Relaxed structures: I41/amd WB(001) on Pnma NiSi(111)

8 cells of WB(001) on 2 of NiSi(111), with [100] along [1-10]; the film is strained by +1.2% and −3.9% in the plane and +1.4% along its normal. The learned potential PET-MAD placed the film on the substrate, for up to three pairs of terminations. DFT then relaxed up to 6 Å on each side of the interface, with the rest of the substrate held and the rest of the film rigid, and the same atoms of each slab alone.

The interface (48 B, 40 Ni, 40 Si and 48 W atoms), relaxed in r2SCAN+rVV10:
176
Lattice="6.0976 0 0 2.4637 12.4527 0 0 0 38.4" pbc="T T F"
Si 3.081 2.707 7.206
Si 7.362 8.934 7.206
Si 0.781 0.235 7.387
Ni 4.714 1.145 7.398
Si 1.303 5.717 7.375
Si 5.062 6.461 7.387
Ni 2.897 7.371 7.398
Si 5.584 11.944 7.375
Ni 3.524 4.868 7.648
Ni 7.805 11.094 7.648
Si 5.37 3.432 7.777
Si 3.553 9.659 7.777
Ni 1.428 3.71 8.515
Ni 5.708 9.936 8.515
Ni 2.388 1.226 8.835
Ni 6.668 7.452 8.835
Si 4.646 1.576 9.579
Si 2.829 7.802 9.579
Ni 0.241 0.023 9.747
Ni 4.521 6.249 9.747
Si 3.125 4.47 9.894
Si 6.778 5.456 9.929
Si 7.406 10.696 9.894
Si 4.961 11.682 9.929
Ni 5.377 3.718 10.145
Ni 3.56 9.944 10.145
Si 0.983 2.192 10.292
Si 5.264 8.418 10.292
Ni 3.217 2.489 11.065
Ni 7.498 8.715 11.065
Ni 4.185 0.007 11.299
Ni 2.368 6.234 11.299
Si 0.335 0.31 12.027
Si 4.616 6.536 12.027
Ni 6.324 5.009 12.238
Ni 4.508 11.235 12.238
Si 4.916 3.246 12.381
Si 2.475 4.249 12.441
Si 3.099 9.472 12.381
Si 6.756 10.476 12.441
Ni 1.067 2.486 12.584
Ni 5.347 8.712 12.584
Si 2.776 0.959 12.795
Si 7.056 7.185 12.795
Ni 5.034 1.279 13.542
Ni 3.208 7.469 13.496
Ni 4.188 5.014 13.793
Ni 2.349 11.262 13.8
Si 6.43 5.282 14.555
Ni 6.276 10.003 14.63
Si 4.568 11.572 14.561
Ni 2.063 3.782 14.744
Si 2.468 9.24 14.833
Si 4.903 8.191 14.893
Ni 2.865 1.27 15.035
Si 0.648 1.987 14.959
Si 4.282 3.039 14.976
Ni 7.165 7.476 15.009
Si 2.813 5.988 15.31
Si 7.066 12.252 15.329
Ni 5.059 6.225 16.124
Ni 4.153 9.953 16.177
Ni 3.227 12.441 16.224
Ni 5.956 3.768 16.347
Si 6.453 10.381 16.788
Si 2.172 4.138 17.005
Ni 2.151 8.849 17.025
Si 6.759 7.224 17.247
Si 5.699 1.703 17.298
Ni 2.871 6.334 17.574
Si 4.308 8.09 17.677
Ni 6.899 12.42 17.75
Si 2.155 0.832 18.02
Si 4.542 4.784 17.952
Si 2.619 10.836 17.965
Ni 3.675 2.627 18.116
Ni 6.734 5.343 18.268
Ni 4.882 10.998 18.25
Ni 1.037 2.823 18.427
Ni 6.307 8.975 18.446
B 5.378 2.706 19.699
B 2.119 5.769 19.692
B 1.905 8.965 19.699
B 7.92 12.072 19.691
B 5.226 5.747 19.772
B 4.933 8.953 19.808
B 2.335 2.704 19.905
B 4.829 12.103 19.877
W 3.532 7.359 20.248
W 6.615 7.317 20.34
W 0.828 1.166 20.423
W 3.92 1.151 20.353
W 3.776 4.237 20.379
W 3.345 10.517 20.379
W 6.418 10.543 20.412
W 6.807 4.222 20.519
W 2.274 2.692 22.24
W 5.301 2.696 22.215
W 2.118 5.825 22.183
W 5.156 5.825 22.175
W 1.965 8.914 22.156
W 5.021 8.917 22.161
W 4.868 12.056 22.21
W 7.91 12.052 22.18
B 0.809 1.145 22.917
B 3.859 1.14 22.923
B 3.713 4.267 22.912
B 6.764 4.261 22.925
B 3.563 7.378 22.884
B 6.613 7.369 22.874
B 3.412 10.479 22.893
B 6.464 10.48 22.887
B 5.234 4.267 23.947
B 2.041 7.378 23.925
B 5.087 7.379 23.92
B 4.94 10.475 23.93
B 7.992 10.476 23.922
B 2.336 1.141 23.972
B 5.381 1.139 23.955
B 2.192 4.265 23.958
W 6.541 8.926 24.642
W 0.729 2.704 24.668
W 3.789 2.705 24.678
W 3.642 5.826 24.658
W 6.684 5.825 24.652
W 3.492 8.928 24.655
W 3.34 12.033 24.661
W 6.4 12.028 24.663
W 2.335 1.145 26.463
W 5.383 1.145 26.463
W 2.188 4.258 26.463
W 5.237 4.258 26.463
W 2.042 7.371 26.463
W 5.091 7.371 26.463
W 4.945 10.484 26.463
W 7.993 10.484 26.463
B 0.736 2.703 27.171
B 3.785 2.703 27.171
B 3.639 5.816 27.171
B 6.687 5.816 27.171
B 3.492 8.93 27.171
B 6.541 8.93 27.171
B 3.346 12.043 27.171
B 6.395 12.043 27.171
B 0.809 1.147 28.252
B 3.858 1.147 28.252
B 3.711 4.26 28.252
B 6.76 4.26 28.252
B 3.565 7.374 28.252
B 6.614 7.374 28.252
B 3.419 10.487 28.252
B 6.468 10.487 28.252
W 2.261 2.703 28.907
W 5.31 2.703 28.907
W 2.115 5.816 28.907
W 5.164 5.816 28.907
W 1.969 8.929 28.907
W 5.018 8.929 28.907
W 4.871 12.042 28.907
W 7.92 12.042 28.907
W 0.809 1.148 30.744
W 3.858 1.148 30.744
W 3.711 4.261 30.744
W 6.76 4.261 30.744
W 3.565 7.374 30.744
W 6.614 7.374 30.744
W 3.419 10.487 30.744
W 6.468 10.487 30.744
B 2.26 2.704 31.242
B 5.309 2.704 31.242
B 2.114 5.817 31.242
B 5.163 5.817 31.242
B 1.967 8.931 31.242
B 5.016 8.931 31.242
B 4.87 12.044 31.242
B 7.919 12.044 31.242

The strained slab of I41/amd WB(001) alone (48 B and 48 W atoms), relaxed in r2SCAN+rVV10:
96
Lattice="6.0976 0 0 2.4637 12.4527 0 0 0 25.6" pbc="T T F"
B 2.25 2.705 7.137
B 5.299 2.705 7.137
B 2.104 5.819 7.137
B 5.153 5.819 7.137
B 1.958 8.932 7.137
B 5.007 8.932 7.137
B 4.86 12.045 7.137
B 7.909 12.045 7.137
W 0.799 1.149 7.605
W 3.848 1.149 7.605
W 3.702 4.262 7.605
W 6.75 4.262 7.605
W 3.555 7.375 7.605
W 6.604 7.375 7.605
W 3.409 10.488 7.605
W 6.458 10.488 7.605
W 2.25 2.705 9.441
W 5.299 2.705 9.441
W 2.104 5.819 9.441
W 5.153 5.819 9.441
W 1.958 8.932 9.441
W 5.006 8.932 9.441
W 4.86 12.045 9.441
W 7.909 12.045 9.441
B 0.799 1.149 10.125
B 3.848 1.149 10.125
B 3.701 4.262 10.125
B 6.75 4.262 10.125
B 3.555 7.375 10.125
B 6.604 7.375 10.125
B 3.409 10.488 10.125
B 6.458 10.488 10.125
B 2.324 1.149 11.188
B 5.372 1.149 11.188
B 2.177 4.262 11.188
B 5.226 4.262 11.188
B 2.031 7.375 11.188
B 5.08 7.375 11.188
B 4.934 10.488 11.188
B 7.982 10.488 11.188
W 0.726 2.705 11.892
W 3.775 2.705 11.892
W 3.629 5.819 11.892
W 6.677 5.819 11.892
W 3.482 8.932 11.892
W 6.531 8.932 11.892
W 3.336 12.045 11.892
W 6.385 12.045 11.892
W 2.324 1.149 13.696
W 5.372 1.149 13.696
W 2.177 4.262 13.696
W 5.226 4.262 13.696
W 2.031 7.375 13.696
W 5.08 7.375 13.696
W 4.934 10.488 13.696
W 7.982 10.488 13.696
B 0.725 2.707 14.404
B 3.774 2.707 14.404
B 3.628 5.82 14.404
B 6.677 5.82 14.404
B 3.482 8.934 14.404
B 6.53 8.934 14.404
B 3.335 12.047 14.404
B 6.384 12.047 14.404
B 0.798 1.151 15.485
B 3.847 1.151 15.485
B 3.7 4.264 15.485
B 6.749 4.264 15.485
B 3.554 7.378 15.485
B 6.603 7.378 15.485
B 3.408 10.491 15.485
B 6.457 10.491 15.485
W 2.25 2.707 16.14
W 5.299 2.707 16.14
W 2.104 5.82 16.14
W 5.153 5.82 16.14
W 1.958 8.933 16.14
W 5.007 8.933 16.14
W 4.861 12.046 16.14
W 7.909 12.046 16.14
W 0.798 1.152 17.978
W 3.847 1.152 17.978
W 3.701 4.265 17.978
W 6.749 4.265 17.978
W 3.554 7.378 17.978
W 6.603 7.378 17.978
W 3.408 10.491 17.978
W 6.457 10.491 17.978
B 2.249 2.708 18.476
B 5.298 2.708 18.476
B 2.103 5.822 18.476
B 5.152 5.822 18.476
B 1.957 8.935 18.476
B 5.005 8.935 18.476
B 4.859 12.048 18.476
B 7.908 12.048 18.476

The interface (48 B, 40 Ni, 40 Si and 48 W atoms), relaxed in r2SCAN+rVV10:
176
Lattice="6.0976 0 0 2.4637 12.4527 0 0 0 38.4" pbc="T T F"
Ni 2.74 0.942 7.169
Ni 7.02 7.168 7.169
Si 4.907 1.406 7.459
Si 3.09 7.633 7.459
Si 6.986 5.046 7.645
Si 5.169 11.272 7.645
Si 3.219 4.424 7.788
Ni 4.796 6.068 7.778
Si 7.499 10.65 7.788
Ni 2.979 12.294 7.778
Ni 5.401 3.553 8.04
Ni 3.584 9.779 8.04
Si 1.106 2.139 8.115
Si 5.387 8.365 8.115
Ni 3.313 2.45 8.976
Ni 7.594 8.677 8.976
Ni 2.422 6.186 9.186
Ni 6.703 12.412 9.186
Si 0.356 0.308 9.937
Si 4.637 6.534 9.937
Ni 6.357 5 10.084
Ni 4.54 11.226 10.084
Si 4.959 3.247 10.295
Si 2.502 4.207 10.299
Si 3.142 9.473 10.295
Si 6.783 10.433 10.299
Ni 1.093 2.459 10.467
Ni 5.373 8.685 10.467
Si 2.802 0.918 10.657
Si 7.083 7.145 10.657
Ni 5.034 1.245 11.411
Ni 3.217 7.471 11.411
Ni 4.192 4.991 11.674
Ni 2.376 11.217 11.674
Si 6.433 5.287 12.382
Si 4.616 11.514 12.382
Ni 2.044 3.76 12.593
Ni 6.324 9.986 12.593
Si 0.635 1.997 12.736
Si 4.916 8.223 12.736
Si 4.292 3 12.796
Si 2.475 9.226 12.796
Ni 2.884 1.237 12.939
Ni 7.164 7.463 12.939
Si 2.776 5.936 13.15
Si 7.056 12.162 13.15
Ni 3.19 12.429 13.841
Ni 5.046 6.259 13.939
Ni 5.992 3.782 14.161
Ni 4.186 9.974 14.162
Si 2.116 4.151 14.885
Si 6.438 10.249 14.901
Ni 3.801 2.558 14.97
Ni 2.054 8.755 15.13
Si 2.429 0.754 15.174
Si 6.061 1.737 15.151
Si 6.721 7.005 15.345
Si 4.277 8.01 15.404
Ni 7.16 12.439 15.392
Ni 2.855 6.262 15.461
Si 4.575 4.729 15.68
Si 2.797 10.932 15.671
Ni 1.624 2.533 16.409
Ni 5.076 11.28 16.38
Ni 6.836 5.028 16.53
Ni 5.987 8.727 16.735
Si 3.967 2.719 17.192
Ni 5.753 1.366 17.382
Si 2.075 9.086 17.537
Si 4.058 0.111 17.677
Si 1.822 0.793 17.909
Ni 2.879 11.389 17.864
Ni 4.504 4.906 18.007
Si 5.959 6.687 18.024
Si 2.297 5.862 18.145
Ni 3.802 7.669 18.099
Si 4.56 9.882 18.1
Si 6.246 3.376 18.168
Ni 6.706 10.526 18.393
Ni 2.417 3.472 18.467
B 2.369 7.814 19.69
B 2.588 1.642 19.809
B 5.665 1.632 19.759
B 5.545 4.72 19.843
B 2.183 10.896 19.799
B 5.406 7.803 19.88
B 5.28 10.862 19.906
B 2.448 4.728 19.972
W 4.214 0.044 20.319
W 1.153 0.05 20.34
W 4.06 3.154 20.443
W 3.963 6.253 20.421
W 7.006 6.315 20.389
W 3.833 9.318 20.43
W 0.966 3.175 20.524
W 6.907 9.28 20.505
W 2.643 1.563 22.228
W 5.677 1.559 22.234
W 2.18 10.924 22.22
W 5.243 10.935 22.232
W 2.49 4.713 22.277
W 5.524 4.718 22.255
W 2.351 7.786 22.267
W 5.384 7.791 22.274
B 1.179 0.021 22.941
B 4.227 0.021 22.947
B 4.083 3.136 22.949
B 1.027 3.131 22.969
B 3.937 6.25 22.986
B 6.988 6.255 22.985
B 3.791 9.376 22.95
B 6.842 9.361 22.956
B 2.705 0.021 23.989
B 5.755 0.018 23.982
B 2.559 3.131 23.993
B 5.604 3.135 23.993
B 5.463 6.25 24.022
B 2.412 6.252 24.028
B 2.269 9.37 23.989
B 5.312 9.372 23.993
W 1.108 1.577 24.702
W 4.156 1.58 24.702
W 0.962 4.686 24.716
W 4.014 4.687 24.721
W 3.861 7.817 24.724
W 6.91 7.82 24.724
W 3.716 10.92 24.706
W 6.767 10.919 24.702
W 2.705 0.024 26.517
W 5.754 0.024 26.517
W 2.559 3.137 26.517
W 5.608 3.137 26.517
W 2.413 6.251 26.517
W 5.461 6.251 26.517
W 2.266 9.364 26.517
W 5.315 9.364 26.517
B 1.107 1.583 27.225
B 4.156 1.583 27.225
B 0.961 4.696 27.225
B 4.009 4.696 27.225
B 3.863 7.809 27.225
B 6.912 7.809 27.225
B 3.717 10.922 27.225
B 6.766 10.922 27.225
B 1.179 0.027 28.306
B 4.228 0.027 28.306
B 1.033 3.14 28.306
B 4.082 3.14 28.306
B 3.936 6.253 28.306
B 6.984 6.253 28.306
B 3.789 9.366 28.306
B 6.838 9.366 28.306
W 2.632 1.582 28.961
W 5.681 1.582 28.961
W 2.486 4.696 28.961
W 5.535 4.696 28.961
W 2.339 7.809 28.961
W 5.388 7.809 28.961
W 2.193 10.922 28.961
W 5.242 10.922 28.961
W 1.18 0.027 30.799
W 4.228 0.027 30.799
W 1.033 3.14 30.799
W 4.082 3.14 30.799
W 3.936 6.253 30.799
W 6.985 6.253 30.799
W 3.79 9.367 30.799
W 6.838 9.367 30.799
B 2.631 1.584 31.296
B 5.679 1.584 31.296
B 2.484 4.697 31.296
B 5.533 4.697 31.296
B 2.338 7.81 31.296
B 5.387 7.81 31.296
B 2.192 10.924 31.296
B 5.241 10.924 31.296

The interface (48 B, 40 Ni, 40 Si and 48 W atoms), relaxed in r2SCAN+rVV10:
176
Lattice="6.0976 0 0 2.4637 12.4527 0 0 0 38.4" pbc="T T F"
Ni 1.601 3.507 7.051
Ni 5.882 9.733 7.051
Ni 2.669 1.095 7.447
Ni 6.949 7.321 7.447
Si 4.823 1.474 7.811
Si 3.006 7.7 7.811
Si 6.86 5.252 8.111
Si 5.043 11.479 8.111
Si 3.239 4.412 8.165
Ni 4.702 6.112 8.179
Si 7.52 10.638 8.165
Ni 2.885 12.338 8.179
Ni 5.396 3.598 8.466
Ni 3.579 9.825 8.466
Si 1.026 2.068 8.602
Si 5.306 8.295 8.602
Ni 3.312 2.448 9.403
Ni 7.593 8.675 9.403
Ni 2.393 6.184 9.531
Ni 6.674 12.41 9.531
Si 0.337 0.284 10.368
Si 4.617 6.51 10.368
Ni 6.358 5.004 10.507
Ni 4.541 11.231 10.507
Si 4.96 3.248 10.704
Si 2.504 4.221 10.697
Si 3.143 9.474 10.704
Si 6.785 10.447 10.697
Ni 1.095 2.46 10.876
Ni 5.375 8.687 10.876
Si 2.808 0.916 11.066
Si 7.089 7.143 11.066
Ni 5.029 1.247 11.822
Ni 3.212 7.473 11.822
Ni 4.19 4.987 12.09
Ni 2.373 11.213 12.09
Si 6.433 5.287 12.796
Si 4.616 11.514 12.796
Ni 2.044 3.76 13.007
Ni 6.324 9.986 13.007
Si 0.635 1.997 13.15
Si 4.292 3 13.21
Si 4.916 8.223 13.15
Si 2.475 9.226 13.21
Ni 2.884 1.237 13.353
Ni 7.164 7.463 13.353
Si 2.751 5.924 13.537
Si 7.055 12.164 13.604
Ni 4.993 6.224 14.26
Ni 3.194 12.447 14.296
Ni 5.987 3.763 14.578
Ni 4.156 9.984 14.572
Si 2.191 4.07 15.258
Si 6.409 10.335 15.295
Ni 2.04 8.773 15.527
Si 2.426 0.788 15.611
Ni 3.89 2.569 15.636
Si 6.699 7.022 15.59
Si 6.062 1.751 15.702
Si 4.249 7.967 15.661
Ni 2.855 6.253 15.792
Ni 4.629 0.036 15.936
Si 4.635 4.756 16.099
Si 2.692 10.925 16.067
Ni 6.939 5.11 16.79
Ni 4.911 11.296 16.772
Ni 1.697 2.488 16.884
Ni 5.923 8.797 16.888
Ni 3.78 7.59 17.943
Si 1.889 9.01 18.02
Si 3.621 3.108 18.123
Si 2.62 5.69 18.101
Ni 5.579 1.673 18.216
Si 6.195 6.966 18.155
Si 1.577 0.559 18.258
Ni 4.88 5.071 18.316
Ni 2.582 11.259 18.326
Si 6.526 12.353 18.305
Si 4.468 9.74 18.419
Si 0.95 3.671 18.54
B 4.176 1.904 19.81
B 1.135 1.908 20.035
B 3.935 8.203 19.959
B 6.907 8.202 19.96
B 6.778 11.245 20.036
B 3.773 11.261 20.026
B 4.02 5.048 20.107
B 1.006 5.051 20.178
W 2.746 0.392 20.548
W 5.613 3.484 20.549
W 2.449 6.632 20.482
W 5.796 0.364 20.576
W 2.601 3.444 20.595
W 5.478 6.618 20.564
W 2.252 9.718 20.553
W 5.323 9.739 20.691
W 1.128 1.934 22.421
W 4.18 1.931 22.405
W 4.013 5.064 22.438
W 7.078 5.061 22.442
W 6.96 8.146 22.421
W 3.871 8.161 22.42
W 3.731 11.293 22.428
W 6.814 11.292 22.427
B 2.729 0.383 23.139
B 5.779 0.388 23.137
B 2.576 3.5 23.138
B 5.623 3.502 23.127
B 2.432 6.607 23.147
B 5.48 6.612 23.134
B 2.288 9.725 23.134
B 5.337 9.719 23.135
B 1.201 0.387 24.177
B 4.251 0.387 24.173
B 1.052 3.496 24.172
B 4.1 3.496 24.164
B 3.955 6.614 24.177
B 7.004 6.612 24.185
B 3.81 9.728 24.165
B 6.863 9.723 24.164
W 2.654 1.942 24.884
W 5.694 1.944 24.882
W 2.504 5.054 24.894
W 5.548 5.05 24.887
W 2.362 8.175 24.891
W 5.406 8.174 24.884
W 5.267 11.278 24.884
W 8.313 11.282 24.892
W 1.2 0.386 26.691
W 4.249 0.386 26.691
W 1.054 3.499 26.691
W 4.102 3.499 26.691
W 3.956 6.612 26.691
W 7.005 6.612 26.691
W 3.81 9.725 26.691
W 6.859 9.725 26.691
B 2.65 1.944 27.398
B 5.699 1.944 27.398
B 2.504 5.058 27.398
B 5.553 5.058 27.398
B 2.358 8.171 27.398
B 5.406 8.171 27.398
B 5.26 11.284 27.398
B 8.309 11.284 27.398
B 2.723 0.389 28.48
B 5.771 0.389 28.48
B 2.576 3.502 28.48
B 5.625 3.502 28.48
B 2.43 6.615 28.48
B 5.479 6.615 28.48
B 2.284 9.728 28.48
B 5.333 9.728 28.48
W 1.127 1.944 29.134
W 4.175 1.944 29.134
W 4.029 5.057 29.134
W 7.078 5.057 29.134
W 3.883 8.17 29.134
W 6.932 8.17 29.134
W 3.737 11.284 29.134
W 6.785 11.284 29.134
W 2.723 0.389 30.972
W 5.772 0.389 30.972
W 2.577 3.502 30.972
W 5.625 3.502 30.972
W 2.43 6.615 30.972
W 5.479 6.615 30.972
W 2.284 9.728 30.972
W 5.333 9.728 30.972
B 1.125 1.946 31.47
B 4.174 1.946 31.47
B 4.028 5.059 31.47
B 7.077 5.059 31.47
B 3.881 8.172 31.47
B 6.93 8.172 31.47
B 3.735 11.285 31.47
B 6.784 11.285 31.47
